Relaxed point defects in MnNi3Al4 (R-3m)

Each is one defect in a periodic cell, named by the atoms that it adds and removes. Nearby atoms may have rearranged, and its site needn't be the most stable one. Unless it was free, the lattice is the bulk crystal's, which may come from another functional.

One Mn vacancy (Al32Mn7Ni24, net moment 4.1 μB), relaxed in r2SCAN:
63
Lattice="4.1109 -7.1202 0 -12.3326 7.1202 0 -20.5543 11.867 -13.4848" pbc="T T T"
Al -22.495 10.747 -12.635
Al -28.776 14.108 -12.635
Al -30.946 17.867 -12.635
Al -24.665 14.24 -12.539
Ni -28.776 16.614 -11.933
Ni -20.554 9.456 -11.818
Ni -26.688 13.073 -11.818
Ni -22.643 13.073 -11.818
Al -20.554 11.867 -10.952
Al -18.487 8.314 -10.887
Al -24.665 11.854 -10.887
Al -26.732 15.434 -10.887
Ni -16.443 7.102 -10.207
Ni -22.594 10.689 -10.207
Ni -18.515 10.689 -10.207
Ni -24.665 14.24 -10.128
Al -16.443 9.494 -9.365
Al -14.396 5.929 -9.335
Al -20.554 9.503 -9.335
Al -22.602 13.049 -9.335
Ni -12.333 4.75 -8.331
Ni -18.502 8.305 -8.331
Ni -14.385 8.305 -8.331
Ni -20.554 11.867 -8.339
Al -10.278 3.56 -7.737
Al -16.443 7.121 -7.737
Al -12.333 7.12 -7.701
Al -18.498 10.68 -7.737
Mn -8.222 2.373 -6.742
Mn -14.388 5.934 -6.742
Mn -10.277 5.934 -6.742
Mn -16.443 9.494 -6.742
Al -20.554 11.867 -5.783
Al -12.333 4.746 -5.747
Al -18.498 8.307 -5.747
Al -14.389 8.307 -5.747
Ni -10.274 3.562 -5.154
Ni -16.443 7.117 -5.154
Ni -18.502 10.682 -5.154
Ni -12.333 7.12 -5.146
Al -8.222 2.364 -4.15
Al -14.38 5.938 -4.15
Al -10.285 5.938 -4.15
Al -16.443 9.494 -4.119
Ni -8.222 4.747 -3.357
Ni -6.182 1.178 -3.278
Ni -12.333 4.765 -3.278
Ni -14.372 8.298 -3.278
Al -4.111 0.013 -2.598
Al -10.289 3.553 -2.598
Al -6.155 3.553 -2.598
Al -12.333 7.12 -2.533
Ni -2.088 -1.206 -1.667
Ni -8.222 2.411 -1.667
Ni -10.244 5.915 -1.667
Ni -4.111 2.373 -1.552
Al -8.222 4.747 -0.946
Al 0 -2.241 -0.849
Al -6.281 1.12 -0.849
Al -1.941 1.12 -0.849
Mn 2.055 -3.56 0
Mn -4.111 0 0
Mn -6.166 3.56 0
